Relaxed structures from a DFT study of SiH2CH3 adsorbed on Co(0001)

They can include metastable forms and reference structures, such as a clean host or a free molecule. Learned potentials proposed many of the starting structures, and made any amorphous part.

A slab (CCo64H5Si, net moment 102.4 μB), relaxed in rev-vdW-DF2 with the first 32 atoms held:
71
Lattice="9.913 0 0 -4.9565 8.5849 0 0 0 22.5" pbc="T T F"
Co 0 1.431 6
Co 2.478 1.431 6
Co 4.957 1.431 6
Co 7.435 1.431 6
Co -1.239 3.577 6
Co 1.239 3.577 6
Co 3.717 3.577 6
Co 6.196 3.577 6
Co -2.478 5.723 6
Co 0 5.723 6
Co 2.478 5.723 6
Co 4.957 5.723 6
Co -3.717 7.87 6
Co -1.239 7.87 6
Co 1.239 7.87 6
Co 3.717 7.87 6
Co 1.239 0.715 8.001
Co 3.717 0.715 8.001
Co 6.196 0.715 8.001
Co 8.674 0.715 8.001
Co 0 2.862 8.001
Co 2.478 2.862 8.001
Co 4.957 2.862 8.001
Co 7.435 2.862 8.001
Co -1.239 5.008 8.001
Co 1.239 5.008 8.001
Co 3.717 5.008 8.001
Co 6.196 5.008 8.001
Co -2.478 7.154 8.001
Co 0 7.154 8.001
Co 2.478 7.154 8.001
Co 4.957 7.154 8.001
Co 0.007 1.43 10.044
Co 2.485 1.43 10.044
Co 4.961 1.428 10.038
Co 7.436 1.427 10.04
Co -1.228 3.569 10.02
Co 1.239 3.579 10.04
Co 3.722 3.574 10.037
Co 6.204 3.577 10.035
Co -2.476 5.731 10.021
Co 2.479 5.72 10.031
Co 4.958 5.72 10.04
Co -3.711 7.87 10.046
Co -1.233 7.861 10.041
Co 1.24 7.863 10.033
Co 3.724 7.869 10.038
Co 0.008 5.724 10.053
Co 1.244 0.717 11.985
Co 3.713 0.729 11.98
Co 6.208 0.729 11.979
Co 8.68 0.722 11.98
Co 2.49 2.849 11.98
Co -0.006 2.86 11.983
Co 4.967 2.865 11.972
Co 7.441 2.865 11.976
Co -1.296 4.972 11.978
Co 1.309 4.973 12.042
Co 3.738 5.008 11.979
Co 6.203 5.007 11.978
Co -2.481 7.147 11.982
Co 0.008 7.232 12.046
Co 2.506 7.167 11.962
Co 4.967 7.153 11.982
H 1.627 5.009 13.576
H 0.2 7.496 13.575
Si -0.034 5.703 13.673
C -0.22 5.6 15.532
H -0.257 4.546 15.842
H -1.155 6.092 15.835
H 0.624 6.092 16.038

A slab (CCo64H5Si, net moment 102.6 μB), relaxed in rev-vdW-DF2 with the first 32 atoms held:
71
Lattice="9.913 0 0 -4.9565 8.5849 0 0 0 22.5" pbc="T T F"
Co 0 1.431 6
Co 2.478 1.431 6
Co 4.957 1.431 6
Co 7.435 1.431 6
Co -1.239 3.577 6
Co 1.239 3.577 6
Co 3.717 3.577 6
Co 6.196 3.577 6
Co -2.478 5.723 6
Co 0 5.723 6
Co 2.478 5.723 6
Co 4.957 5.723 6
Co -3.717 7.87 6
Co -1.239 7.87 6
Co 1.239 7.87 6
Co 3.717 7.87 6
Co 1.239 0.715 8.001
Co 3.717 0.715 8.001
Co 6.196 0.715 8.001
Co 8.674 0.715 8.001
Co 0 2.862 8.001
Co 2.478 2.862 8.001
Co 4.957 2.862 8.001
Co 7.435 2.862 8.001
Co -1.239 5.008 8.001
Co 1.239 5.008 8.001
Co 3.717 5.008 8.001
Co 6.196 5.008 8.001
Co -2.478 7.154 8.001
Co 0 7.154 8.001
Co 2.478 7.154 8.001
Co 4.957 7.154 8.001
Co 2.481 1.427 10.03
Co 4.962 1.429 10.04
Co 7.443 1.428 10.033
Co -1.235 3.574 10.04
Co 1.244 3.574 10.039
Co 3.719 3.573 10.041
Co 6.202 3.573 10.043
Co -2.476 5.722 10.039
Co 0.005 5.72 10.037
Co 2.485 5.724 10.039
Co 4.961 5.711 10.01
Co -3.713 7.877 10.042
Co -1.233 7.866 10.037
Co 1.243 7.866 10.038
Co 3.724 7.877 10.043
Co 0.005 1.418 10.053
Co 1.298 0.748 12.043
Co 3.737 0.709 11.975
Co 6.183 0.71 11.975
Co 8.621 0.745 12.044
Co 0.002 2.889 11.971
Co 2.49 2.874 11.979
Co 4.959 2.864 11.981
Co 7.428 2.875 11.98
Co -1.238 5.015 11.977
Co 1.245 5.014 11.975
Co 3.722 5.012 11.975
Co 6.196 5.011 11.978
Co -2.475 7.144 11.987
Co 2.48 7.143 11.989
Co 4.96 7.101 11.971
Co 0.003 7.151 11.977
H 1.392 1.032 13.597
H 8.544 1.019 13.605
Si 4.966 8.517 13.701
C 4.979 8.273 15.556
H -4.032 7.715 15.847
H 4.094 7.697 15.859
H 0.017 0.656 16.078
